Relaxed structures from a DFT study of interstitial O near the interface of amorphous HfO2 on amorphous In3GaZn2O8

They can include metastable forms and reference structures, such as a clean host or a free molecule. Learned potentials proposed many of the starting structures, and made any amorphous part.

A periodic cell (Ga10Hf40In30O161Zn20), relaxed in r2SCAN:
261
Lattice="11 0 0 0 11 0 0 0 26.6804" pbc="T T T"
O 4.358 5.751 0.319
In 1.733 9.266 0.271
O 5.073 0.042 0.54
O 3.479 8.267 0.727
Ga 0.823 4.099 0.762
O 10.503 5.408 0.914
In 9.614 1.846 0.957
Zn 5.06 1.907 1.115
O 0.417 7.788 1.133
O 7.007 5.307 1.413
Zn 6.905 7.395 1.42
O 7.417 9.672 1.474
O 8.852 7.351 1.573
In 9.607 9.399 1.793
O 0.577 2.626 1.924
O 0.692 10.219 1.901
In 1.866 0.965 2.01
O 1.942 5.066 1.988
In 4.863 9.512 1.957
In 3.659 6.512 2.104
Zn 7.212 0.427 2.282
In 8.882 5.27 2.333
O 3.561 2.166 2.433
Ga 0.736 6.465 2.421
O 9.228 0.415 2.479
O 6.431 2.287 2.516
Zn 5.946 4.135 2.472
O 9.137 3.204 2.753
O 5.387 7.613 2.752
O 3.123 10.412 2.927
Zn 3.026 3.811 3.297
O 2.121 7.348 3.301
O 4.6 5.026 3.459
O 5.778 10.713 3.537
O 10.501 5.923 3.667
In 1.528 9.255 3.698
Zn 4.236 0.855 3.835
O 10.254 9.083 3.881
Zn 7.761 2.438 3.972
In 10.99 3.379 3.983
O 0.693 1.261 4.246
O 7.875 5.611 4.225
In 9.937 0.121 4.51
In 5.76 6.58 4.658
In 9.229 7.371 4.665
O 1.848 3.944 4.784
O 7.998 0.687 4.935
O 7.276 8.092 4.859
In 6.631 9.94 5.312
O 3.489 1.34 5.487
O 9.769 3.631 5.623
O 7.032 3.088 5.672
O 3.829 6.904 5.659
O 1.843 9.307 5.749
Ga 8.067 4.643 5.847
In 1.532 1.138 6.221
In 2.602 5.26 6.214
O 4.736 9.7 6.314
O 6.304 5.505 6.354
O 10.651 0.026 6.502
O 9.888 7.928 6.543
Ga 3.346 8.461 6.506
Ga 4.248 0.4 6.897
Zn 5.482 3.575 6.858
In 7.613 1.418 6.952
Zn 0.313 9.155 6.964
O 7.457 10.341 7.191
O 5.556 1.558 7.406
O 8.813 5.3 7.429
O 0.993 5.518 7.449
O 3.813 4.221 7.49
In 10.565 3.958 7.652
O 2.721 0.279 7.889
O 0.843 2.24 7.902
Ga 9.128 7.039 7.923
O 9.069 2.308 8.065
Zn 6.342 6.045 8.165
O 2.831 8.07 8.234
In 10.296 0.558 8.543
O 7.52 7.538 8.73
O 6.327 4.058 8.784
O 0.485 9.745 8.838
Zn 1.46 6.701 8.95
In 7.015 9.654 9.079
Zn 2.121 1.909 9.336
O 10.399 6.999 9.263
Zn 5.415 1.287 9.417
In 4.308 4.43 9.546
In 2.633 9.763 9.503
O 4.977 10.355 9.574
O 7.284 1.175 9.691
In 8.005 3.326 9.742
O 9.039 10.004 9.706
O 10.027 4.211 9.777
O 5.263 6.405 9.812
O 3.978 2.411 9.869
O 2.639 5.613 10.202
Ga 10.492 8.772 10.218
O 10.415 1.179 10.495
O 2.309 0.419 10.725
Ga 9.778 5.874 10.749
O 1.338 7.997 10.659
In 6.994 7.039 10.991
O 1.639 2.919 11.149
In 3.743 7.157 11.095
In 8.52 0.527 11.246
O 7.983 5.223 11.154
O 6.663 9.081 11.168
O 9.143 7.622 11.306
In 10.595 3 11.587
O 3.555 9.125 11.551
Ga 5.154 10.104 11.555
Zn 0.746 0.346 11.805
O 8.484 2.656 11.755
In 3.555 1.884 11.914
O 10.776 9.657 12.02
O 4.06 4.043 12.065
In 2.027 4.739 12.067
O 10.865 5.212 12.131
O 5.442 0.875 12.218
O 5.386 6.734 12.526
In 1.323 8.322 12.728
Zn 8.015 4.169 12.885
O 10.797 1.444 13.123
O 2.561 6.543 13.13
In 9.121 8.758 13.073
O 8.101 10.691 13.071
Ga 4.973 5.074 13.253
O 2.623 0.967 13.562
O 5.21 9.838 13.644
O 6.381 4.067 13.814
O 10.702 7.467 13.83
O 1.19 3.84 13.884
Zn 5.85 8.023 13.975
O 7.708 7.687 14.061
Hf 6.342 0.401 14.222
Hf 10.964 5.538 14.305
Zn 3.378 10.333 14.33
O 9.215 4.503 14.365
O 2.244 8.765 14.548
Zn 9.737 0.64 14.635
Hf 1.156 1.959 14.659
O 4.306 5.286 14.982
O 5.205 1.907 15.123
Hf 3.076 6.984 15.272
O 0.447 10.877 15.334
O 8.037 0.453 15.419
O 10.408 2.35 15.649
Zn 8.275 6.748 15.577
O 4.836 7.995 15.619
O 1.476 5.781 15.738
Hf 5.787 3.907 15.788
O 2.434 2.303 16.204
O 9.983 5.942 16.181
O 5.806 10.698 16.179
O 3.088 10.655 16.306
O 7.469 2.832 16.409
Hf 9.277 3.816 16.376
O 6.942 5.462 16.372
Hf 1.306 9.716 16.693
Hf 4.295 1.175 16.838
O 2.226 7.803 17.042
O 7.577 7.938 17.076
Hf 5.723 8.923 17.212
Hf 7.79 0.939 17.338
O 4.551 3.424 17.323
O 10.696 8.274 17.392
O 0.16 4.101 17.534
Hf 0.613 6.405 17.533
O 9.489 10.71 17.665
Hf 2.061 3.34 17.857
O 4.6 7.268 18.034
O 8.721 4.664 18.173
O 5.915 1.306 18.296
O 9.249 2.102 18.25
Hf 7.221 5.958 18.332
Hf 8.996 8.845 18.366
O 7.213 10.091 18.526
O 1.27 10.687 18.494
O 4.505 9.939 18.601
O 3.35 1.882 18.672
O 2.185 5.199 18.689
O 5.718 7.564 18.976
O 0.905 2.193 19.126
Hf 10.482 0.595 19.231
O 6.007 4.787 19.227
Hf 5.206 3.017 19.425
Hf 10.12 3.706 19.414
O 10.744 5.915 19.474
O 8.416 7.194 19.495
Hf 3.691 8.288 19.655
O 1.606 7.822 19.836
O 10.009 9.525 20.018
Hf 2.476 0.749 20.125
Hf 5.929 10.811 20.055
O 6.807 2.408 20.481
Hf 1.574 5.827 20.597
O 4.497 1.097 20.75
O 9.814 2.004 20.703
O 8.704 4.533 20.671
O 3.692 6.563 20.683
O 2.715 9.833 20.86
O 0.607 0.25 21.027
O 4.318 3.739 21.144
O 0.471 4.052 21.061
Hf 9.348 6.353 21.139
O 5.078 9.165 21.051
Hf 0.702 9.135 21.229
O 7.364 10.694 21.395
O 2.283 1.997 21.745
Hf 7.519 3.474 21.946
O 0.133 7.022 21.878
Hf 0.286 2.2 22.103
O 8.069 7.621 22.085
Hf 4.426 5.529 22.264
O 6.445 5.21 22.373
O 2.273 5.658 22.521
Hf 4.146 2.205 22.666
Hf 3.886 9.225 22.725
Hf 8.225 9.535 22.663
O 10.236 9.419 22.817
O 1.962 8.603 22.878
O 8.902 5.375 23.058
O 4.177 0.128 23.179
O 6.206 2.383 23.235
O 8.922 2.627 23.258
O 4.786 7.415 23.312
O 4.045 4.082 23.64
O 0.606 0.702 23.742
O 0.44 3.288 23.84
Hf 7.304 6.59 23.796
Hf 1.359 6.868 23.812
O 7.295 8.652 24.263
O 8.624 10.931 24.253
O 3.216 1.917 24.61
Hf 9.724 4.239 24.557
Hf 7.536 1.716 24.661
Hf 10.517 10.268 24.708
O 6.142 0.208 24.929
O 10.954 5.923 24.918
O 3.77 9.262 24.911
O 5.784 5.816 24.985
O 2.815 6.316 25.048
Hf 4.135 0.2 25.314
Hf 1.165 1.922 25.287
O 0.587 8.519 25.259
O 8.035 3.522 25.472
O 8.444 6.249 25.474
Hf 3.841 4.314 25.609
Hf 4.502 7.39 25.59
Hf 7.291 9.908 26.076
O 10.842 0.584 26.218
O 10.586 3.14 26.212
O 9.292 9.162 26.221
O 2.153 3.536 26.308
Zn 6.742 4.681 26.298
O 5.284 3.153 26.361
Hf 10.052 7.131 26.359
O 2.381 0.34 26.532
O 7.935 0.978 26.631
O 6.05 8.307 26.559

A periodic cell (Ga10Hf40In30O161Zn20, charge -2), relaxed in r2SCAN:
261
Lattice="11 0 0 0 11 0 0 0 26.6804" pbc="T T T"
O 4.367 5.744 0.336
In 1.728 9.246 0.261
O 5.05 0.022 0.528
Ga 0.842 4.079 0.741
O 3.475 8.264 0.744
In 9.627 1.834 0.942
O 10.523 5.401 0.937
Zn 5.061 1.885 1.072
O 0.398 7.793 1.142
O 7.012 5.297 1.425
Zn 6.91 7.389 1.407
O 7.415 9.645 1.475
O 8.854 7.339 1.613
In 9.622 9.387 1.798
O 0.594 2.613 1.925
O 0.717 10.207 1.924
In 1.891 0.947 1.977
O 1.948 5.048 1.987
In 4.877 9.506 1.954
In 3.663 6.51 2.103
Zn 7.223 0.431 2.214
In 8.886 5.262 2.344
O 3.571 2.163 2.416
Zn 5.92 4.122 2.441
Ga 0.732 6.452 2.406
O 9.241 0.405 2.482
O 6.417 2.277 2.513
O 9.142 3.195 2.761
O 5.394 7.607 2.766
O 3.144 10.41 2.956
Zn 3.026 3.801 3.29
O 2.121 7.326 3.305
O 4.601 5.02 3.469
O 5.81 10.716 3.532
O 10.519 5.91 3.68
In 1.561 9.24 3.726
Zn 4.271 0.867 3.818
O 10.279 9.087 3.9
Zn 7.75 2.414 3.961
In 10.997 3.388 3.976
O 7.896 5.627 4.233
O 0.702 1.282 4.267
In 9.966 0.124 4.524
In 5.778 6.581 4.66
In 9.252 7.373 4.679
O 1.868 3.916 4.804
O 7.293 8.095 4.886
O 8.033 0.693 4.954
In 6.657 9.953 5.314
O 3.529 1.36 5.474
O 9.799 3.656 5.636
O 7.061 3.088 5.671
O 3.86 6.903 5.711
Ga 8.091 4.645 5.841
O 1.868 9.222 5.789
In 1.565 1.236 6.224
In 2.624 5.252 6.219
O 6.315 5.488 6.344
O 4.756 9.705 6.327
O 10.706 0.057 6.531
O 9.912 7.964 6.553
Ga 3.385 8.452 6.579
Ga 4.28 0.416 6.891
Zn 5.502 3.583 6.871
In 7.646 1.436 6.974
Zn 0.337 9.187 6.995
O 7.478 10.361 7.196
O 5.582 1.577 7.41
O 8.827 5.348 7.414
O 1.008 5.55 7.437
O 3.826 4.222 7.507
In 10.563 3.999 7.674
O 2.732 0.306 7.844
O 0.875 2.306 7.915
Ga 9.157 7.081 7.942
O 9.103 2.333 8.078
Zn 6.406 6.049 8.149
O 2.914 8.086 8.355
In 10.341 0.586 8.576
O 7.538 7.568 8.709
O 6.354 4.072 8.792
O 0.544 9.744 8.886
Zn 1.43 6.7 8.971
In 7.061 9.673 9.089
O 10.442 7.04 9.274
Zn 5.444 1.327 9.437
Zn 2.081 2.036 9.404
In 2.682 9.902 9.49
O 5.019 10.401 9.54
In 4.335 4.445 9.572
O 7.316 1.23 9.71
O 5.284 6.42 9.749
O 9.084 10.061 9.704
In 8.031 3.366 9.781
O 10.026 4.269 9.786
O 3.984 2.434 9.867
O 2.64 5.619 10.196
Ga 10.536 8.797 10.279
O 10.462 1.254 10.514
O 2.285 0.513 10.715
Ga 9.784 5.922 10.799
In 3.696 7.309 10.801
O 1.356 7.926 10.813
In 6.943 7.04 11.039
O 6.659 9.084 11.141
O 1.645 2.999 11.198
O 7.974 5.26 11.18
O 9.1 7.673 11.237
In 8.58 0.598 11.261
O 3.57 9.209 11.47
Ga 5.184 10.136 11.571
In 10.608 3.061 11.675
O 8.504 2.711 11.793
Zn 0.771 0.367 11.873
In 3.56 1.935 11.931
O 4.046 4.088 12.039
O 10.772 9.688 12.03
In 2.014 4.826 12.12
O 5.426 0.909 12.198
O 10.848 5.227 12.163
O 5.187 6.802 12.451
In 1.275 8.337 12.896
Zn 8.12 4.254 12.959
In 8.973 8.791 13.017
O 8.032 10.701 13.007
O 10.773 1.45 13.165
Ga 4.997 5.114 13.205
O 2.567 0.993 13.52
O 2.119 6.389 13.522
O 5.238 9.848 13.622
O 6.411 4.11 13.744
O 10.467 7.503 13.697
O 1.148 3.897 13.969
O 7.583 7.599 13.965
Zn 5.713 7.991 14.011
Hf 6.355 0.417 14.233
Zn 3.411 10.424 14.329
O 9.279 4.648 14.428
Hf 0.096 5.776 14.451
O 2.486 8.782 14.523
Hf 1.149 2.049 14.667
Zn 9.808 0.594 14.758
O 4.339 5.267 14.923
O 5.182 1.916 15.07
O 0.426 10.691 15.322
O 8.062 0.405 15.394
Zn 8.262 6.696 15.511
Hf 3.044 6.846 15.51
O 10.435 2.33 15.71
Hf 5.803 3.889 15.736
O 1.012 7.317 15.747
O 4.847 7.899 15.727
O 5.815 10.728 16.145
O 2.479 2.257 16.161
O 7.493 2.806 16.324
O 10.029 5.923 16.287
O 3.079 10.639 16.3
Hf 9.283 3.854 16.418
O 2.013 5.231 16.413
O 6.934 5.448 16.361
Hf 1.337 9.487 16.58
Hf 4.26 1.16 16.815
O 7.643 7.948 17.03
Hf 5.784 8.912 17.208
Hf 7.775 0.925 17.322
O 4.606 3.472 17.299
O 2.664 7.807 17.499
O 0.096 4.105 17.638
Hf 0.681 6.36 17.625
O 10.774 8.28 17.643
Hf 2.07 3.468 17.741
O 9.445 10.673 17.662
O 9.214 2.078 18.243
O 8.617 4.634 18.207
O 5.914 1.311 18.261
Hf 7.072 6.007 18.333
Hf 9.017 8.801 18.403
O 1.272 10.604 18.44
O 5.356 7.41 18.502
O 7.19 10.06 18.53
O 3.345 1.938 18.62
O 4.493 9.932 18.557
O 2.198 5.07 18.973
O 0.896 2.152 19.065
Hf 10.514 0.57 19.161
O 5.979 4.787 19.331
Hf 5.18 2.994 19.392
Hf 10.061 3.666 19.441
Hf 3.589 8.167 19.379
O 8.313 7.16 19.511
O 10.665 5.858 19.565
O 1.48 7.715 19.864
Hf 2.47 0.686 19.993
Hf 5.913 10.758 20.042
O 9.937 9.503 20.092
O 6.774 2.373 20.474
O 4.475 1.068 20.692
O 9.814 1.917 20.69
Hf 1.493 5.774 20.7
O 3.651 6.638 20.732
O 2.729 9.73 20.749
O 8.687 4.48 20.752
O 0.641 0.195 20.974
O 5.138 9.11 20.968
O 0.413 3.98 21.125
Hf 9.287 6.327 21.142
O 4.32 3.7 21.158
Hf 0.696 9.093 21.195
O 7.336 10.717 21.421
O 2.284 1.932 21.684
Hf 7.431 3.443 21.941
Hf 0.301 2.124 22.049
O 0.055 6.979 21.975
O 8.016 7.622 22.092
Hf 4.4 5.496 22.218
O 6.416 5.203 22.384
Hf 4.11 2.146 22.618
O 2.263 5.629 22.587
Hf 3.909 9.146 22.567
Hf 8.219 9.535 22.638
O 1.957 8.57 22.84
O 10.226 9.415 22.833
O 4.192 0.038 23.119
O 8.859 5.399 23.121
O 6.162 2.346 23.261
O 8.851 2.617 23.257
O 4.817 7.385 23.316
O 4.023 4.043 23.635
O 0.611 0.652 23.74
O 0.412 3.217 23.825
Hf 7.257 6.6 23.793
Hf 1.33 6.88 23.823
O 7.295 8.664 24.268
O 8.607 10.93 24.276
Hf 9.723 4.19 24.514
O 3.189 1.828 24.556
Hf 7.505 1.714 24.668
Hf 10.501 10.249 24.699
O 6.126 0.186 24.937
O 10.923 5.896 24.93
O 3.723 9.209 24.884
O 5.753 5.781 24.995
O 2.793 6.312 25.085
Hf 4.119 0.126 25.254
Hf 1.169 1.895 25.263
O 0.572 8.497 25.262
O 8.062 3.499 25.508
O 8.375 6.302 25.53
Hf 3.865 4.324 25.591
Hf 4.481 7.383 25.571
Hf 7.289 9.886 26.063
O 10.839 0.578 26.22
O 10.605 3.14 26.214
O 9.293 9.152 26.242
O 5.303 3.149 26.346
O 2.181 3.505 26.29
Zn 6.779 4.701 26.29
Hf 10.028 7.105 26.357
O 2.382 0.307 26.526
O 6.035 8.296 26.558
O 7.911 0.964 26.666

A periodic cell (Ga10Hf40In30O161Zn20), relaxed in r2SCAN:
261
Lattice="11 0 0 0 11 0 0 0 26.6804" pbc="T T T"
O 4.355 5.75 0.327
In 1.728 9.259 0.273
O 5.065 0.032 0.539
O 3.478 8.266 0.728
Ga 0.83 4.091 0.758
O 10.507 5.402 0.918
In 9.62 1.841 0.96
Zn 5.059 1.897 1.108
O 0.413 7.785 1.134
O 7.004 5.307 1.425
Zn 6.906 7.396 1.426
O 7.416 9.661 1.476
O 8.854 7.347 1.58
In 9.609 9.394 1.796
O 0.58 2.62 1.926
O 0.694 10.215 1.907
In 1.87 0.959 2.008
O 1.944 5.06 1.987
In 4.861 9.511 1.963
In 3.658 6.512 2.11
Zn 7.213 0.425 2.271
In 8.882 5.266 2.338
O 3.563 2.164 2.431
Ga 0.734 6.459 2.418
O 9.228 0.41 2.482
O 6.428 2.282 2.516
Zn 5.939 4.129 2.472
O 9.138 3.201 2.758
O 5.386 7.613 2.758
O 3.124 10.411 2.936
Zn 3.025 3.807 3.298
O 2.118 7.343 3.303
O 4.598 5.025 3.466
O 5.783 10.713 3.538
O 10.503 5.919 3.67
In 1.53 9.251 3.705
Zn 4.242 0.858 3.834
O 10.257 9.083 3.887
Zn 7.755 2.434 3.972
In 10.99 3.381 3.984
O 7.879 5.615 4.231
O 0.69 1.265 4.252
In 9.939 0.121 4.514
In 5.764 6.582 4.661
In 9.232 7.371 4.669
O 1.85 3.942 4.788
O 8.002 0.69 4.943
O 7.279 8.095 4.865
In 6.636 9.943 5.317
O 3.491 1.345 5.485
O 9.775 3.641 5.63
O 7.037 3.092 5.675
O 3.834 6.909 5.665
O 1.846 9.303 5.757
Ga 8.072 4.647 5.851
In 1.534 1.152 6.223
In 2.606 5.264 6.212
O 4.739 9.706 6.32
O 6.307 5.51 6.359
O 10.657 0.031 6.509
O 9.891 7.936 6.548
Ga 3.352 8.465 6.516
Ga 4.249 0.407 6.896
Zn 5.484 3.582 6.858
In 7.616 1.423 6.958
Zn 0.317 9.16 6.972
O 7.461 10.346 7.198
O 5.557 1.565 7.408
O 8.814 5.311 7.436
O 3.814 4.225 7.492
O 1.002 5.529 7.453
In 10.571 3.971 7.651
O 2.724 0.291 7.891
O 0.847 2.252 7.907
Ga 9.133 7.05 7.93
O 9.072 2.319 8.072
Zn 6.349 6.06 8.166
O 2.841 8.079 8.249
In 10.304 0.564 8.548
O 7.527 7.553 8.741
O 6.327 4.067 8.784
O 0.496 9.75 8.849
Zn 1.466 6.709 8.957
In 7.022 9.674 9.091
Zn 2.128 1.923 9.339
O 10.408 7.011 9.266
Zn 5.411 1.298 9.419
In 4.311 4.441 9.546
In 2.638 9.78 9.507
O 4.972 10.364 9.585
O 7.282 1.17 9.685
In 8.008 3.344 9.734
O 9.051 10.013 9.72
O 10.036 4.233 9.776
O 5.272 6.417 9.808
O 3.98 2.423 9.876
O 2.646 5.624 10.211
Ga 10.511 8.782 10.238
O 10.422 1.191 10.496
O 2.313 0.436 10.729
O 1.339 7.992 10.683
Ga 9.793 5.897 10.757
In 7.01 7.06 10.992
In 3.756 7.171 11.085
In 8.523 0.545 11.243
O 1.647 2.941 11.163
O 7.997 5.246 11.15
O 6.66 9.099 11.184
O 9.165 7.648 11.313
In 10.595 3.027 11.557
O 3.548 9.133 11.564
Ga 5.144 10.121 11.561
O 8.478 2.677 11.74
Zn 0.754 0.373 11.822
In 3.547 1.898 11.925
O 10.813 9.674 12.049
O 4.064 4.049 12.071
In 2.036 4.763 12.084
O 10.873 5.23 12.144
O 5.433 0.891 12.225
O 5.396 6.735 12.513
In 1.363 8.327 12.757
Zn 8.014 4.188 12.878
O 10.786 1.508 13.105
In 9.153 8.782 13.086
O 8.126 10.724 13.082
Ga 4.983 5.081 13.249
O 2.604 6.551 13.164
O 2.587 0.977 13.57
O 5.186 9.857 13.65
O 6.384 4.07 13.823
O 10.726 7.483 13.845
O 1.203 3.889 13.915
Zn 5.879 8.055 13.92
O 7.727 7.674 14.008
Hf 6.31 0.425 14.238
Hf 10.963 5.558 14.324
O 9.193 4.553 14.363
Zn 3.345 10.346 14.355
Zn 9.661 0.727 14.558
O 2.266 8.741 14.611
Hf 1.124 2.006 14.662
O 4.29 5.267 14.977
O 5.154 1.919 15.117
Hf 3.129 6.961 15.321
O 0.383 10.952 15.286
O 8.012 0.443 15.428
O 10.361 2.397 15.635
Zn 8.217 6.736 15.555
O 4.944 7.935 15.596
Hf 5.764 3.897 15.795
O 1.476 5.836 15.794
O 2.393 2.304 16.223
O 9.943 5.944 16.185
O 5.753 10.725 16.164
O 3.007 10.663 16.331
O 7.438 2.817 16.403
Hf 9.211 3.85 16.386
O 6.911 5.46 16.39
Hf 1.165 9.863 16.699
Hf 4.275 1.162 16.856
O 7.622 7.978 17.026
O 2.018 7.877 17.156
Hf 5.746 8.898 17.188
Hf 7.787 0.932 17.345
O 4.546 3.407 17.338
O 10.679 8.264 17.349
O 0.103 4.095 17.54
O 3.378 7.489 17.539
Hf 0.473 6.323 17.573
O 9.537 10.707 17.655
Hf 2.016 3.313 17.89
O 8.671 4.682 18.185
O 5.911 1.298 18.297
O 9.204 2.087 18.288
Hf 7.104 6.034 18.358
Hf 8.997 8.843 18.354
O 7.23 10.092 18.496
O 1.242 10.732 18.507
O 5.526 7.473 18.627
O 4.518 9.943 18.577
O 3.327 1.868 18.686
O 2.121 5.168 18.697
O 0.858 2.194 19.148
Hf 10.451 0.59 19.285
O 5.999 4.774 19.28
Hf 5.207 2.999 19.438
Hf 10.057 3.698 19.427
O 10.7 5.907 19.497
O 8.39 7.204 19.491
Hf 3.763 8.192 19.565
O 1.615 7.786 19.835
O 10.022 9.51 20.014
Hf 5.926 10.777 20.039
Hf 2.487 0.708 20.138
O 6.808 2.393 20.49
Hf 1.564 5.817 20.608
O 4.507 1.067 20.748
O 9.795 1.991 20.741
O 8.687 4.532 20.7
O 3.705 6.504 20.656
O 2.751 9.782 20.823
O 0.624 0.225 21.041
O 5.127 9.101 21.005
O 0.452 4.046 21.066
Hf 9.323 6.358 21.149
O 4.319 3.704 21.16
Hf 0.726 9.1 21.217
O 7.386 10.677 21.363
O 2.292 1.977 21.742
O 0.123 7.013 21.878
Hf 7.505 3.457 21.959
Hf 0.301 2.202 22.103
O 8.045 7.62 22.088
Hf 4.423 5.502 22.264
O 6.441 5.192 22.39
O 2.274 5.657 22.523
Hf 4.152 2.177 22.672
Hf 3.91 9.193 22.675
Hf 8.223 9.534 22.661
O 10.232 9.407 22.815
O 1.975 8.589 22.866
O 8.9 5.388 23.076
O 4.199 0.089 23.16
O 6.201 2.367 23.251
O 8.909 2.63 23.28
O 4.798 7.392 23.297
O 4.035 4.06 23.648
O 0.604 0.696 23.743
O 0.441 3.28 23.842
Hf 7.291 6.588 23.802
Hf 1.359 6.868 23.819
O 7.29 8.651 24.266
O 8.62 10.929 24.255
O 3.213 1.873 24.597
Hf 9.722 4.232 24.561
Hf 7.533 1.714 24.681
Hf 10.515 10.261 24.701
O 6.14 0.201 24.937
O 10.952 5.919 24.921
O 3.767 9.235 24.888
O 5.775 5.804 24.993
O 2.814 6.308 25.051
Hf 4.133 0.164 25.303
Hf 1.169 1.907 25.288
O 0.589 8.514 25.255
O 8.044 3.516 25.5
O 8.431 6.25 25.488
Hf 3.85 4.314 25.615
Hf 4.499 7.385 25.592
Hf 7.292 9.897 26.077
O 10.842 0.575 26.218
O 10.595 3.133 26.213
O 9.294 9.156 26.222
O 2.164 3.52 26.307
Zn 6.751 4.686 26.307
O 5.292 3.149 26.361
Hf 10.047 7.125 26.36
O 2.382 0.324 26.531
O 7.933 0.968 26.645
O 6.05 8.298 26.559
